Relaxed structures: P-6m2 NbN(10-10) on F-43m BP(100)

5 cells of NbN(10-10) on 4 of BP(100), with [1-21-6] along [01-1]; the film is strained by −0.3% and −2.9% in the plane and +0.9% along its normal. The learned potential PET-MAD placed the film on the substrate, for up to three pairs of terminations. DFT then relaxed up to 6 Å on each side of the interface, with the rest of the substrate held and the rest of the film rigid, and the same atoms of each slab alone.

The interface (40 B, 25 N, 25 Nb and 40 P atoms), relaxed in r2SCAN+rVV10:
130
Lattice="0 6.4021 0 -6.4021 0 0 0 0 48" pbc="T T F"
B -3.207 3.197 6.915
B -0.006 6.398 6.915
P -3.199 1.452 7.192
P -0.001 1.741 7.19
P -6.4 4.653 7.192
P -3.202 4.942 7.19
B -4.802 1.599 8.386
B -1.598 1.602 8.388
B -4.799 4.803 8.388
B -1.601 4.8 8.386
P -4.797 0 9.531
P -1.602 0 9.53
P -4.803 3.201 9.53
P -1.596 3.201 9.531
B -3.2 0.001 10.656
B 0 0 10.656
B -6.401 3.202 10.656
B -3.201 3.201 10.656
P -3.201 1.601 11.787
P 0 1.601 11.787
P -3.201 4.802 11.787
P 0 4.802 11.787
B -4.802 1.601 12.918
B -1.601 1.601 12.918
B -4.802 4.802 12.918
B -1.601 4.802 12.918
P -4.802 0 14.05
P -1.601 0 14.05
P -4.802 3.201 14.05
P -1.601 3.201 14.05
B -3.201 0 15.182
B 0 0 15.182
B -3.201 3.201 15.182
B 0 3.201 15.182
P -3.201 1.601 16.314
P 0 1.601 16.314
P -3.201 4.802 16.314
P 0 4.802 16.314
B -4.802 1.601 17.445
B -1.601 1.601 17.445
B -4.802 4.802 17.445
B -1.601 4.802 17.445
P -4.802 0 18.577
P -1.601 0 18.577
P -4.802 3.201 18.577
P -1.601 3.201 18.577
B -3.201 0 19.709
B 0 0 19.709
B -3.201 3.201 19.709
B 0 3.201 19.709
P -3.201 1.601 20.841
P 0 1.601 20.841
P -3.201 4.802 20.841
P 0 4.802 20.841
B -4.802 1.601 21.972
B -1.601 1.601 21.972
B -4.802 4.802 21.972
B -1.601 4.802 21.972
P -4.808 0.007 23.101
P -1.607 0.009 23.1
P -4.795 3.194 23.101
P -1.595 3.192 23.1
B -3.21 0.014 24.235
B -0.009 0.009 24.23
B -6.394 3.187 24.235
B -3.192 3.192 24.229
P -3.196 4.804 25.327
P -0.007 4.798 25.327
P -3.202 1.604 25.395
P -0.001 1.598 25.396
B -4.803 4.802 26.436
B -1.602 4.802 26.463
B -4.803 1.601 26.564
B -1.602 1.601 26.552
P -1.738 3.234 27.638
P -4.838 3.266 27.631
P -4.769 6.338 27.63
P -1.467 6.369 27.638
B -0.112 3.604 28.642
B -3.094 6 28.642
N -0.241 4.119 29.979
N -2.967 5.487 29.98
N -5.457 0.346 30.297
N -1.604 1.602 30.277
N -4.154 2.858 30.297
Nb -2.256 3.485 30.801
Nb -0.952 6.121 30.801
Nb -3.532 1.009 30.928
Nb -6.079 2.195 30.928
Nb -4.805 4.803 30.896
N -1.604 4.803 32.508
N -0.332 0.959 32.626
N -2.877 2.245 32.627
N -5.449 3.535 32.601
N -4.162 6.071 32.601
Nb -2.238 0.316 33.458
Nb -4.806 1.602 33.482
Nb -0.971 2.888 33.458
Nb -3.519 4.162 33.451
Nb -6.092 5.444 33.451
N -5.446 0.321 35.17
N -1.604 1.602 35.17
N -4.165 2.882 35.17
N -0.324 4.162 35.17
N -2.885 5.443 35.17
Nb -3.526 0.962 36.037
Nb -6.087 2.243 36.037
Nb -2.245 3.523 36.037
Nb -4.806 4.803 36.037
Nb -0.965 6.084 36.037
N -0.324 0.964 37.748
N -2.885 2.244 37.748
N -5.446 3.525 37.748
N -1.605 4.805 37.748
N -4.166 6.086 37.748
Nb -2.245 0.323 38.624
Nb -4.805 1.603 38.624
Nb -0.964 2.883 38.624
Nb -3.525 4.164 38.624
Nb -6.086 5.444 38.624
N -5.444 0.322 40.305
N -1.602 1.602 40.305
N -4.163 2.883 40.305
N -0.322 4.163 40.305
N -2.883 5.444 40.305
Nb -3.526 0.959 41.193
Nb -6.087 2.239 41.193
Nb -2.246 3.52 41.193
Nb -4.807 4.8 41.193
Nb -0.966 6.081 41.193

The strained slab of P-6m2 NbN(10-10) alone (25 N and 25 Nb atoms), relaxed in r2SCAN+rVV10:
50
Lattice="0 6.4021 0 -6.4021 0 0 0 0 24" pbc="T T F"
N -5.452 0.321 6.496
N -1.611 1.602 6.496
N -4.171 2.882 6.497
N -0.33 4.163 6.496
N -2.891 5.443 6.496
Nb -3.531 0.962 7.12
Nb -6.092 2.243 7.12
Nb -2.251 3.523 7.12
Nb -4.812 4.804 7.12
Nb -0.97 6.084 7.12
N -0.33 0.962 8.886
N -2.891 2.242 8.886
N -5.452 3.523 8.886
N -1.61 4.803 8.886
N -4.171 6.083 8.886
Nb -2.251 0.322 9.749
Nb -4.811 1.602 9.749
Nb -0.97 2.882 9.749
Nb -3.531 4.163 9.749
Nb -6.092 5.443 9.749
N -5.452 0.322 11.473
N -1.611 1.602 11.473
N -4.171 2.882 11.473
N -0.33 4.163 11.473
N -2.891 5.443 11.473
Nb -3.532 0.963 12.34
Nb -6.093 2.243 12.34
Nb -2.252 3.523 12.34
Nb -4.812 4.804 12.34
Nb -0.971 6.084 12.34
N -0.331 0.964 14.051
N -2.892 2.245 14.051
N -5.452 3.525 14.051
N -1.611 4.806 14.051
N -4.172 6.086 14.051
Nb -2.251 0.323 14.927
Nb -4.812 1.603 14.927
Nb -0.971 2.884 14.927
Nb -3.531 4.164 14.927
Nb -6.092 5.445 14.927
N -5.45 0.322 16.608
N -1.609 1.603 16.608
N -4.17 2.883 16.608
N -0.328 4.163 16.608
N -2.889 5.444 16.608
Nb -3.533 0.959 17.496
Nb -6.094 2.24 17.496
Nb -2.252 3.52 17.496
Nb -4.813 4.801 17.496
Nb -0.972 6.081 17.496

The interface (40 B, 25 N, 25 Nb and 40 P atoms), relaxed in r2SCAN+rVV10:
130
Lattice="0 6.4021 0 -6.4021 0 0 0 0 50.4" pbc="T T F"
P -3.2 1.593 7.434
P -6.401 4.794 7.434
B -4.329 1.6 8.904
B -2.072 1.602 8.907
B -5.274 4.803 8.907
B -1.128 4.801 8.904
P -4.801 0 9.883
P -1.599 0 9.881
P -4.8 3.201 9.881
P -1.599 3.201 9.883
B -6.401 0.044 11.037
B -6.401 3.156 11.039
B -3.2 3.245 11.037
B -3.2 6.357 11.039
P -3.2 1.6 12.15
P -6.401 4.801 12.15
P 0 1.599 12.188
P -3.201 4.801 12.188
B -4.802 1.601 13.3
B -1.601 1.601 13.3
B -4.802 4.802 13.3
B -1.601 4.802 13.3
P -4.802 0 14.432
P -1.601 0 14.432
P -4.802 3.201 14.432
P -1.601 3.201 14.432
B -3.201 0 15.564
B 0 0 15.564
B -3.201 3.201 15.564
B 0 3.201 15.564
P -3.201 1.601 16.696
P 0 1.601 16.696
P -3.201 4.802 16.696
P 0 4.802 16.696
B -4.802 1.601 17.827
B -1.601 1.601 17.827
B -4.802 4.802 17.827
B -1.601 4.802 17.827
P -4.802 0 18.959
P -1.601 0 18.959
P -4.802 3.201 18.959
P -1.601 3.201 18.959
B -3.201 0 20.091
B 0 0 20.091
B -3.201 3.201 20.091
B 0 3.201 20.091
P -3.201 1.601 21.223
P 0 1.601 21.223
P -3.201 4.802 21.223
P 0 4.802 21.223
B -4.802 1.601 22.354
B -1.601 1.601 22.354
B -4.802 4.802 22.354
B -1.601 4.802 22.354
P -4.802 0 23.486
P -1.601 0 23.486
P -4.802 3.201 23.486
P -1.601 3.201 23.486
B -6.397 0.014 24.617
B -6.401 3.186 24.616
B -3.202 3.216 24.616
B -3.206 6.387 24.618
P -3.21 1.602 25.707
P -6.393 4.8 25.707
P -6.399 1.602 25.791
P -3.205 4.8 25.792
B -4.731 1.607 26.9
B -1.672 1.597 26.869
B -4.873 4.795 26.901
B -1.529 4.805 26.868
P -4.801 0 28.047
P -1.601 -0.001 28.031
P -1.601 3.201 28.006
P -4.801 3.2 28.093
B -0.01 0.537 28.978
B -0.057 2.623 28.977
B -3.144 3.781 28.978
B -3.192 5.863 28.977
P -6.367 1.573 30.525
P -3.237 4.829 30.526
N -0.945 1.316 31.975
N -2.258 5.087 31.976
N -3.493 2.519 32.213
N -6.113 3.884 32.213
N -4.803 0.001 32.283
Nb -2.917 0.661 32.824
Nb -5.407 1.933 32.834
Nb -1.602 3.201 32.83
Nb -4.199 4.47 32.834
Nb -0.287 5.742 32.824
N -6.095 0.643 34.569
N -2.231 1.913 34.555
N -4.803 3.201 34.587
N -0.973 4.49 34.555
N -3.511 5.76 34.569
Nb -1.602 0.001 35.422
Nb -4.159 1.277 35.434
Nb -0.321 2.563 35.428
Nb -2.882 3.84 35.428
Nb -5.447 5.126 35.434
N -4.803 0 37.144
N -0.961 1.281 37.144
N -3.522 2.561 37.144
N -6.083 3.842 37.144
N -2.242 5.122 37.144
Nb -2.883 0.641 38.012
Nb -5.444 1.922 38.012
Nb -1.602 3.202 38.012
Nb -4.163 4.482 38.012
Nb -0.322 5.763 38.012
N -6.084 0.643 39.723
N -2.242 1.923 39.723
N -4.803 3.204 39.723
N -0.962 4.484 39.723
N -3.523 5.765 39.723
Nb -1.602 0.002 40.598
Nb -4.163 1.282 40.598
Nb -0.321 2.562 40.598
Nb -2.882 3.843 40.598
Nb -5.443 5.123 40.598
N -4.801 0.001 42.28
N -0.96 1.281 42.28
N -3.52 2.562 42.28
N -6.081 3.842 42.28
N -2.24 5.123 42.28
Nb -2.884 0.638 43.167
Nb -5.444 1.919 43.167
Nb -1.603 3.199 43.167
Nb -4.164 4.479 43.167
Nb -0.323 5.76 43.167
